Relaxed structures from a DFT study of S at the Σ11 (113)[1-10] symmetric tilt grain boundary in fcc Rh

They can include metastable forms and reference structures, such as a clean host or a free molecule. Learned potentials proposed many of the starting structures, and made any amorphous part.

A periodic cell (Rh168S), relaxed in r2SCAN with the first 21 atoms held:
169
Lattice="9.4061 4.4566 0 0 8.9132 0 0 0 27.7499" pbc="T T T"
Rh 1.344 3.24 0
Rh 4.031 3.24 0
Rh 6.719 3.24 0
Rh 0 7.696 0
Rh 2.687 7.696 0
Rh 5.375 7.696 0
Rh 8.062 7.696 0
Rh 0 1.211 1.266
Rh 1.344 5.667 1.266
Rh 4.031 5.668 1.266
Rh 6.719 5.668 1.266
Rh 2.687 10.124 1.266
Rh 5.375 10.124 1.266
Rh 8.062 10.124 1.266
Rh 0 1.211 26.484
Rh 1.344 5.667 26.484
Rh 4.031 5.668 26.484
Rh 6.719 5.668 26.484
Rh 2.687 10.124 26.484
Rh 5.375 10.124 26.484
Rh 8.062 10.124 26.484
Rh 2.687 3.648 2.316
Rh 5.373 3.649 2.317
Rh 1.342 8.104 2.315
Rh 4.029 8.105 2.316
Rh 6.717 8.105 2.316
Rh 9.405 8.105 2.315
Rh 8.06 12.562 2.315
Rh 1.343 1.627 3.493
Rh -0.001 6.083 3.493
Rh 2.688 6.084 3.493
Rh 5.374 6.085 3.495
Rh 8.061 6.084 3.493
Rh 4.031 10.54 3.494
Rh 6.717 10.54 3.494
Rh 1.343 4.05 4.623
Rh 4.03 4.05 4.627
Rh 6.717 4.05 4.627
Rh 2.685 8.507 4.624
Rh 5.373 8.506 4.627
Rh 8.062 8.506 4.624
Rh 9.403 12.963 4.623
Rh 2.683 2.025 5.766
Rh 1.342 6.482 5.765
Rh 4.028 6.481 5.769
Rh 6.716 6.482 5.769
Rh 9.403 6.482 5.765
Rh 5.372 10.937 5.767
Rh 8.062 10.938 5.766
Rh 0.003 4.457 6.904
Rh 2.686 4.457 6.908
Rh 5.373 4.456 6.909
Rh 8.06 4.457 6.908
Rh 1.337 8.913 6.904
Rh 4.027 8.911 6.906
Rh 6.72 8.911 6.906
Rh 1.34 2.434 8.048
Rh 4.026 2.43 8.042
Rh 0.002 6.891 8.048
Rh 2.684 6.888 8.05
Rh 8.064 6.888 8.05
Rh 6.721 11.343 8.042
Rh 5.374 6.885 8.052
Rh 1.341 4.867 9.196
Rh 4.026 4.862 9.191
Rh 6.72 4.862 9.192
Rh 9.404 4.867 9.196
Rh 2.675 9.319 9.179
Rh 5.373 9.313 9.177
Rh 8.071 9.319 9.179
Rh 0 2.835 10.332
Rh 2.673 2.832 10.317
Rh 5.372 2.821 10.303
Rh 1.339 7.292 10.332
Rh 4.02 7.279 10.322
Rh 6.725 7.279 10.322
Rh 8.072 11.745 10.318
Rh 4.003 9.713 11.449
Rh 6.742 9.712 11.45
Rh 1.335 0.814 11.513
Rh 5.373 5.25 11.494
Rh 0.005 5.271 11.513
Rh 2.678 5.27 11.514
Rh 8.068 5.269 11.514
Rh 4.022 3.235 12.509
Rh 6.72 3.235 12.51
Rh 5.372 7.676 12.531
Rh 1.335 3.253 12.586
Rh 0.002 7.71 12.587
Rh 2.677 7.711 12.575
Rh 8.066 7.711 12.575
Rh 5.371 9.995 13.633
Rh 4.033 5.752 13.823
Rh 6.708 5.752 13.822
Rh 2.643 10.131 13.823
Rh 8.099 10.131 13.824
Rh 1.351 5.68 13.855
Rh 9.392 5.681 13.856
Rh 3.807 3.463 14.997
Rh 6.942 3.466 14.996
Rh 1.276 3.261 15.142
Rh 0.065 7.719 15.143
Rh 2.679 7.717 15.121
Rh 5.373 7.69 15.12
Rh 8.066 7.716 15.122
S 5.376 11.04 15.515
Rh 1.325 0.852 16.214
Rh 0.018 5.308 16.215
Rh 5.375 5.325 16.218
Rh 2.654 5.335 16.263
Rh 8.096 5.335 16.264
Rh 3.905 9.649 16.282
Rh 6.844 9.649 16.282
Rh 2.644 2.879 17.417
Rh 1.353 7.332 17.412
Rh 4.037 7.298 17.414
Rh 6.711 7.297 17.413
Rh 9.396 7.333 17.413
Rh 8.105 11.792 17.416
Rh 5.373 2.928 17.544
Rh 0.003 0.445 18.558
Rh 1.34 4.901 18.558
Rh 4.013 4.904 18.555
Rh 6.736 4.903 18.555
Rh 5.375 9.321 18.594
Rh 2.676 9.351 18.58
Rh 8.073 9.351 18.579
Rh 4.01 2.448 19.714
Rh 1.334 2.466 19.703
Rh 0.01 6.922 19.703
Rh 2.687 6.918 19.704
Rh 5.375 6.909 19.701
Rh 8.062 6.918 19.704
Rh 6.739 11.361 19.713
Rh 0.004 4.484 20.844
Rh 2.684 4.483 20.845
Rh 5.374 4.477 20.838
Rh 8.064 4.484 20.844
Rh 1.338 8.94 20.844
Rh 4.027 8.932 20.851
Rh 6.722 8.932 20.851
Rh 2.685 2.046 21.984
Rh 1.342 6.504 21.983
Rh 4.031 6.499 21.984
Rh 6.716 6.499 21.984
Rh 9.404 6.504 21.983
Rh 5.373 10.956 21.987
Rh 8.062 10.959 21.984
Rh 1.344 4.067 23.126
Rh 4.031 4.068 23.123
Rh 6.717 4.068 23.123
Rh 2.685 8.523 23.127
Rh 5.374 8.521 23.126
Rh 8.063 8.523 23.127
Rh 9.404 12.98 23.126
Rh 1.342 1.639 24.257
Rh 0 6.096 24.257
Rh 2.687 6.095 24.256
Rh 5.374 6.094 24.257
Rh 8.062 6.095 24.256
Rh 4.03 10.551 24.256
Rh 6.718 10.552 24.256
Rh -0.001 3.653 25.435
Rh 2.687 3.653 25.435
Rh 5.374 3.653 25.434
Rh 1.341 8.109 25.435
Rh 4.029 8.109 25.435
Rh 6.717 8.109 25.434
Rh 8.06 12.566 25.435

A periodic cell (Rh167S), relaxed in r2SCAN with the first 21 atoms held:
168
Lattice="9.4061 4.4566 0 0 8.9132 0 0 0 27.7499" pbc="T T T"
Rh 1.344 3.24 0
Rh 4.031 3.24 0
Rh 6.719 3.24 0
Rh 0 7.696 0
Rh 2.687 7.696 0
Rh 5.375 7.696 0
Rh 8.062 7.696 0
Rh 0 1.211 1.266
Rh 1.344 5.667 1.266
Rh 4.031 5.668 1.266
Rh 6.719 5.668 1.266
Rh 2.687 10.124 1.266
Rh 5.375 10.124 1.266
Rh 8.062 10.124 1.266
Rh 0 1.211 26.484
Rh 1.344 5.667 26.484
Rh 4.031 5.668 26.484
Rh 6.719 5.668 26.484
Rh 2.687 10.124 26.484
Rh 5.375 10.124 26.484
Rh 8.062 10.124 26.484
Rh 2.686 3.651 2.325
Rh 5.373 3.652 2.327
Rh 1.342 8.107 2.326
Rh 4.03 8.107 2.327
Rh 6.717 8.108 2.328
Rh 9.404 8.108 2.325
Rh 8.06 12.563 2.326
Rh 1.343 1.631 3.506
Rh 2.687 6.087 3.508
Rh 5.375 6.088 3.509
Rh 8.061 6.087 3.507
Rh 4.032 10.544 3.506
Rh 6.717 10.545 3.509
Rh 9.405 10.544 3.507
Rh 1.342 4.055 4.647
Rh 4.028 4.055 4.644
Rh 6.718 4.055 4.646
Rh 0 8.511 4.645
Rh 2.686 8.511 4.645
Rh 5.373 8.512 4.646
Rh 8.062 8.512 4.645
Rh 0 2.031 5.788
Rh 2.684 2.031 5.789
Rh 1.341 6.486 5.794
Rh 4.029 6.488 5.792
Rh 6.72 6.489 5.795
Rh 5.367 10.946 5.799
Rh 8.06 10.943 5.79
Rh -0.001 4.464 6.94
Rh 2.686 4.465 6.938
Rh 5.375 4.466 6.936
Rh 8.065 4.464 6.932
Rh 1.344 8.922 6.939
Rh 4.026 8.921 6.936
Rh 6.717 8.922 6.937
Rh 1.344 2.443 8.087
Rh 4.035 2.44 8.077
Rh 0 6.895 8.085
Rh 2.688 6.899 8.086
Rh 5.373 6.895 8.079
Rh 8.058 6.893 8.077
Rh 6.72 11.35 8.079
Rh 0.003 0.414 9.221
Rh 1.352 4.878 9.243
Rh 4.033 4.874 9.23
Rh 6.722 4.862 9.228
Rh 2.678 9.335 9.235
Rh 5.367 9.319 9.231
Rh 8.061 9.326 9.23
Rh 0.005 2.851 10.343
Rh 5.378 2.84 10.361
Rh 2.707 2.86 10.354
Rh 1.337 7.299 10.379
Rh 4.025 7.305 10.367
Rh 6.707 7.298 10.357
Rh 8.062 11.751 10.362
Rh 5.37 5.278 11.545
Rh 8.048 5.265 11.519
Rh 6.719 9.727 11.547
Rh 4.033 9.752 11.546
Rh 1.352 0.863 11.576
Rh 0.019 5.288 11.555
Rh 2.691 5.279 11.551
Rh 4.041 3.258 12.601
Rh 6.713 3.256 12.609
Rh 2.681 7.72 12.609
Rh 5.362 7.713 12.609
Rh 8.045 7.71 12.602
Rh 9.382 12.155 12.611
S 0.928 2.875 12.741
Rh 9.331 5.599 13.906
Rh 1.346 5.742 13.883
Rh 4.019 5.669 13.863
Rh 6.683 5.674 13.886
Rh 2.736 10.105 13.898
Rh 5.38 10.13 13.88
Rh 8.061 10.133 13.877
Rh 1.347 3.279 14.997
Rh 4.036 3.255 15.133
Rh 6.718 3.257 15.145
Rh 5.366 7.71 15.145
Rh 2.687 7.711 15.15
Rh 8.043 7.718 15.155
Rh 9.401 12.161 15.16
Rh 1.348 0.813 16.211
Rh 0.002 5.259 16.195
Rh 2.678 5.263 16.188
Rh 5.369 5.271 16.205
Rh 8.061 5.271 16.219
Rh 4.025 9.729 16.207
Rh 6.716 9.73 16.204
Rh 0.011 2.835 17.37
Rh 2.679 2.837 17.368
Rh 5.373 2.835 17.383
Rh 1.341 7.283 17.387
Rh 4.026 7.286 17.386
Rh 6.712 7.291 17.385
Rh 8.058 11.743 17.389
Rh 0 0.408 18.522
Rh 1.344 4.865 18.517
Rh 4.027 4.865 18.518
Rh 6.715 4.865 18.527
Rh 2.684 9.324 18.52
Rh 5.371 9.323 18.524
Rh 8.062 9.322 18.518
Rh 1.344 2.438 19.659
Rh 4.028 2.437 19.663
Rh -0.001 6.89 19.669
Rh 2.687 6.891 19.67
Rh 5.374 6.892 19.667
Rh 8.067 6.893 19.657
Rh 6.716 11.348 19.667
Rh -0.001 4.459 20.811
Rh 2.685 4.459 20.813
Rh 5.372 4.458 20.814
Rh 8.061 4.459 20.814
Rh 1.342 8.916 20.812
Rh 4.029 8.916 20.812
Rh 6.718 8.914 20.812
Rh 2.684 2.027 21.957
Rh 1.341 6.483 21.96
Rh 4.03 6.483 21.96
Rh 6.719 6.484 21.956
Rh 9.405 6.484 21.957
Rh 5.37 10.94 21.956
Rh 8.059 10.939 21.958
Rh 1.342 4.053 23.104
Rh 4.029 4.053 23.104
Rh 6.717 4.053 23.103
Rh 2.686 8.51 23.103
Rh 5.374 8.509 23.104
Rh 8.061 8.51 23.103
Rh 9.405 12.967 23.103
Rh 1.342 1.628 24.243
Rh 2.686 6.085 24.244
Rh 5.374 6.085 24.244
Rh 8.061 6.085 24.242
Rh 4.03 10.542 24.243
Rh 6.716 10.542 24.243
Rh 9.405 10.542 24.244
Rh 2.685 3.649 25.424
Rh 5.373 3.648 25.424
Rh 1.342 8.106 25.424
Rh 4.029 8.105 25.424
Rh 6.717 8.105 25.424
Rh 9.404 8.105 25.424
Rh 8.06 12.562 25.424

A slab (Rh168S), relaxed in r2SCAN with the first 21 atoms held:
169
Lattice="9.4061 4.4566 0 0 8.9132 0 0 0 39.15" pbc="T T F"
Rh 1.341 5.662 18.885
Rh 4.028 5.662 18.885
Rh 6.716 5.662 18.885
Rh 9.403 5.662 18.885
Rh 2.685 10.119 18.885
Rh 5.372 10.119 18.885
Rh 8.059 10.119 18.885
Rh 1.341 3.236 20.149
Rh 4.028 3.236 20.149
Rh 6.716 3.236 20.149
Rh 2.685 7.693 20.149
Rh 5.372 7.693 20.149
Rh 8.059 7.693 20.149
Rh 9.403 12.149 20.149
Rh 1.341 5.663 21.413
Rh 4.028 5.664 21.413
Rh 6.716 5.664 21.413
Rh 9.403 5.664 21.413
Rh 2.685 10.12 21.413
Rh 5.372 10.12 21.413
Rh 8.059 10.12 21.413
S 2.685 3.958 5.665
Rh 1.331 5.724 6.444
Rh 4.035 5.724 6.444
Rh 2.684 10.101 6.432
Rh 6.714 5.705 6.48
Rh 9.361 5.673 6.464
Rh 5.412 10.129 6.464
Rh 8.06 10.162 6.48
Rh 1.314 3.241 7.433
Rh 4.056 3.241 7.433
Rh 6.73 3.258 7.448
Rh 2.685 7.733 7.441
Rh 5.379 7.725 7.447
Rh 8.046 7.715 7.448
Rh 9.398 12.182 7.446
Rh 1.339 0.811 8.633
Rh 0.001 5.255 8.648
Rh 5.367 5.256 8.648
Rh 4.029 9.723 8.634
Rh 2.684 5.262 8.669
Rh 8.051 5.263 8.657
Rh 6.723 9.72 8.658
Rh 2.685 2.834 9.793
Rh 5.375 2.843 9.781
Rh 1.342 7.3 9.773
Rh 4.026 7.3 9.773
Rh 6.71 7.293 9.78
Rh 9.398 7.3 9.781
Rh 8.063 11.749 9.78
Rh 1.342 4.868 10.914
Rh 4.026 4.869 10.914
Rh 6.713 4.864 10.918
Rh 9.399 4.87 10.91
Rh 2.684 9.326 10.909
Rh 5.375 9.327 10.91
Rh 8.061 9.321 10.919
Rh 1.334 2.439 12.054
Rh 4.033 2.439 12.054
Rh 2.684 6.897 12.053
Rh 5.369 6.895 12.055
Rh 8.049 6.891 12.068
Rh 6.724 11.348 12.068
Rh 9.405 11.352 12.054
Rh 2.683 4.462 13.219
Rh 5.369 4.461 13.221
Rh 8.059 4.461 13.218
Rh 1.341 8.92 13.214
Rh 4.026 8.92 13.214
Rh 6.713 8.918 13.219
Rh 9.403 8.918 13.221
Rh 2.683 2.029 14.351
Rh 1.34 6.486 14.352
Rh 4.026 6.486 14.352
Rh 6.714 6.485 14.354
Rh 9.404 6.486 14.353
Rh 5.369 10.943 14.353
Rh 8.059 10.942 14.354
Rh 1.341 4.051 15.506
Rh 4.027 4.051 15.506
Rh 6.715 4.05 15.508
Rh 2.684 8.508 15.504
Rh 5.371 8.508 15.504
Rh 8.058 8.507 15.508
Rh 9.403 12.964 15.505
Rh 1.339 1.625 16.643
Rh 2.684 6.082 16.643
Rh 5.373 6.082 16.641
Rh 8.058 6.082 16.643
Rh 4.028 10.539 16.643
Rh 6.716 10.538 16.643
Rh 9.401 10.539 16.641
Rh 2.683 3.645 17.823
Rh 5.371 3.645 17.823
Rh 1.34 8.101 17.821
Rh 4.027 8.101 17.821
Rh 6.714 8.101 17.823
Rh 9.402 8.102 17.823
Rh 8.059 12.558 17.822
Rh 2.683 3.645 22.473
Rh 5.371 3.646 22.472
Rh 1.34 8.102 22.473
Rh 4.027 8.102 22.473
Rh 6.714 8.102 22.473
Rh 9.402 8.102 22.473
Rh 8.058 12.559 22.472
Rh 1.34 1.626 23.655
Rh 2.683 6.083 23.655
Rh 5.371 6.083 23.654
Rh 8.058 6.083 23.655
Rh 4.027 10.54 23.655
Rh 6.715 10.54 23.655
Rh 9.402 10.539 23.654
Rh 1.34 4.053 24.796
Rh 4.027 4.053 24.797
Rh 6.715 4.053 24.796
Rh 2.683 8.509 24.797
Rh 5.371 8.509 24.796
Rh 8.058 8.509 24.796
Rh 9.402 12.966 24.796
Rh 2.683 2.029 25.934
Rh 1.339 6.485 25.934
Rh 4.027 6.485 25.934
Rh 6.714 6.485 25.934
Rh 9.401 6.485 25.934
Rh 5.37 10.942 25.934
Rh 8.058 10.942 25.934
Rh 2.683 4.461 27.095
Rh 5.37 4.461 27.095
Rh 8.058 4.461 27.095
Rh 1.339 8.918 27.095
Rh 4.027 8.918 27.095
Rh 6.714 8.918 27.095
Rh 9.402 8.918 27.095
Rh 1.34 2.436 28.239
Rh 4.027 2.437 28.239
Rh 2.684 6.893 28.239
Rh 5.371 6.893 28.239
Rh 8.059 6.893 28.239
Rh 6.715 11.35 28.239
Rh 9.402 11.35 28.239
Rh 1.34 4.865 29.369
Rh 4.027 4.865 29.369
Rh 6.715 4.865 29.369
Rh 9.402 4.865 29.369
Rh 2.684 9.321 29.369
Rh 5.371 9.321 29.369
Rh 8.059 9.321 29.369
Rh 2.684 2.82 30.503
Rh 5.371 2.82 30.503
Rh 1.34 7.277 30.503
Rh 4.027 7.277 30.503
Rh 6.715 7.277 30.503
Rh 9.402 7.277 30.503
Rh 8.058 11.733 30.503
Rh 1.341 0.827 31.707
Rh 2.684 5.284 31.707
Rh 5.372 5.284 31.707
Rh 8.059 5.284 31.707
Rh 4.028 9.74 31.707
Rh 6.716 9.74 31.707
Rh 9.403 9.74 31.707
Rh 1.339 3.274 32.67
Rh 4.027 3.274 32.67
Rh 6.714 3.274 32.67
Rh 2.683 7.73 32.67
Rh 5.37 7.73 32.67
Rh 8.058 7.73 32.67
Rh 9.402 12.187 32.67

A slab (Rh168S), relaxed in r2SCAN with the first 21 atoms held:
169
Lattice="9.4061 4.4566 0 0 8.9132 0 0 0 39.15" pbc="T T F"
Rh 1.341 5.662 18.885
Rh 4.028 5.662 18.885
Rh 6.716 5.662 18.885
Rh 9.403 5.662 18.885
Rh 2.685 10.119 18.885
Rh 5.372 10.119 18.885
Rh 8.059 10.119 18.885
Rh 1.341 3.236 20.149
Rh 4.028 3.236 20.149
Rh 6.716 3.236 20.149
Rh 2.685 7.693 20.149
Rh 5.372 7.693 20.149
Rh 8.059 7.693 20.149
Rh 9.403 12.149 20.149
Rh 1.341 5.663 21.413
Rh 4.028 5.664 21.413
Rh 6.716 5.664 21.413
Rh 9.403 5.664 21.413
Rh 2.685 10.12 21.413
Rh 5.372 10.12 21.413
Rh 8.059 10.12 21.413
S 1.341 2.515 5.256
Rh 1.34 5.747 6.45
Rh 9.336 5.654 6.394
Rh 2.75 10.11 6.395
Rh 4.032 5.704 6.474
Rh 6.698 5.699 6.476
Rh 5.389 10.156 6.476
Rh 8.053 10.161 6.474
Rh 1.341 3.285 7.4
Rh 6.729 3.261 7.447
Rh 5.359 7.717 7.446
Rh 4.072 3.254 7.466
Rh 2.686 7.715 7.456
Rh 8.016 7.711 7.466
Rh 9.401 12.172 7.455
Rh 1.341 0.781 8.649
Rh 0 5.241 8.631
Rh 2.68 5.241 8.632
Rh 8.066 5.257 8.649
Rh 4.021 9.713 8.649
Rh 5.373 5.249 8.651
Rh 6.713 9.707 8.652
Rh 0 2.833 9.764
Rh 2.68 2.833 9.764
Rh 5.374 2.832 9.786
Rh 1.34 7.289 9.778
Rh 4.026 7.292 9.776
Rh 6.712 7.289 9.786
Rh 8.061 11.749 9.776
Rh 1.341 4.86 10.91
Rh 4.022 4.865 10.912
Rh 6.707 4.861 10.929
Rh 9.4 4.867 10.911
Rh 2.687 9.324 10.91
Rh 5.381 9.318 10.929
Rh 8.065 9.321 10.911
Rh 1.34 2.433 12.048
Rh 4.029 2.431 12.058
Rh 2.682 6.889 12.052
Rh 5.368 6.889 12.054
Rh 8.056 6.888 12.057
Rh 6.718 11.345 12.054
Rh 9.404 11.346 12.052
Rh 2.682 4.457 13.217
Rh 5.371 4.456 13.216
Rh 8.062 4.456 13.217
Rh 1.34 8.915 13.215
Rh 4.023 8.913 13.217
Rh 6.714 8.913 13.215
Rh 9.403 8.913 13.217
Rh 2.682 2.026 14.351
Rh 1.339 6.482 14.352
Rh 4.026 6.482 14.352
Rh 6.715 6.482 14.354
Rh 9.403 6.482 14.351
Rh 5.37 10.939 14.354
Rh 8.059 10.938 14.352
Rh 1.34 4.047 15.504
Rh 4.028 4.048 15.502
Rh 6.716 4.047 15.505
Rh 2.683 8.505 15.505
Rh 5.37 8.503 15.505
Rh 8.058 8.505 15.502
Rh 9.403 12.961 15.505
Rh 1.34 1.623 16.643
Rh 2.684 6.079 16.642
Rh 5.373 6.08 16.641
Rh 8.058 6.08 16.642
Rh 4.028 10.537 16.642
Rh 6.714 10.537 16.641
Rh 9.402 10.536 16.643
Rh 2.683 3.644 17.823
Rh 5.37 3.644 17.821
Rh 1.34 8.1 17.822
Rh 4.028 8.1 17.821
Rh 6.716 8.101 17.821
Rh 9.403 8.1 17.823
Rh 8.059 12.557 17.821
Rh 2.683 3.645 22.473
Rh 5.37 3.645 22.473
Rh 1.34 8.102 22.473
Rh 4.027 8.102 22.473
Rh 6.715 8.102 22.473
Rh 9.402 8.102 22.473
Rh 8.058 12.558 22.473
Rh 1.34 1.625 23.655
Rh 2.684 6.082 23.655
Rh 5.371 6.082 23.655
Rh 8.058 6.082 23.655
Rh 4.027 10.539 23.655
Rh 6.715 10.539 23.655
Rh 9.402 10.539 23.655
Rh 1.34 4.052 24.797
Rh 4.027 4.052 24.797
Rh 6.715 4.052 24.797
Rh 2.683 8.508 24.797
Rh 5.371 8.508 24.797
Rh 8.058 8.508 24.798
Rh 9.402 12.965 24.797
Rh 2.683 2.027 25.936
Rh 1.339 6.484 25.935
Rh 4.027 6.484 25.936
Rh 6.714 6.484 25.935
Rh 9.401 6.484 25.936
Rh 5.37 10.941 25.936
Rh 8.058 10.941 25.936
Rh 2.683 4.459 27.096
Rh 5.37 4.459 27.097
Rh 8.058 4.459 27.096
Rh 1.339 8.916 27.096
Rh 4.027 8.916 27.096
Rh 6.714 8.916 27.097
Rh 9.402 8.916 27.096
Rh 1.34 2.434 28.241
Rh 4.028 2.435 28.241
Rh 2.684 6.891 28.241
Rh 5.371 6.891 28.241
Rh 8.059 6.891 28.241
Rh 6.715 11.348 28.241
Rh 9.402 11.348 28.241
Rh 1.34 4.862 29.371
Rh 4.027 4.862 29.371
Rh 6.715 4.862 29.371
Rh 9.402 4.862 29.371
Rh 2.684 9.319 29.371
Rh 5.371 9.319 29.371
Rh 8.059 9.319 29.371
Rh 2.684 2.818 30.505
Rh 5.371 2.818 30.505
Rh 1.34 7.274 30.505
Rh 4.027 7.274 30.505
Rh 6.715 7.274 30.505
Rh 9.402 7.274 30.505
Rh 8.059 11.731 30.505
Rh 1.341 0.825 31.709
Rh 2.684 5.281 31.709
Rh 5.372 5.281 31.709
Rh 8.059 5.281 31.709
Rh 4.028 9.738 31.709
Rh 6.716 9.738 31.709
Rh 9.403 9.738 31.709
Rh 1.339 3.271 32.673
Rh 4.027 3.271 32.673
Rh 6.714 3.271 32.673
Rh 2.683 7.728 32.672
Rh 5.37 7.728 32.672
Rh 8.058 7.728 32.673
Rh 9.401 12.184 32.673
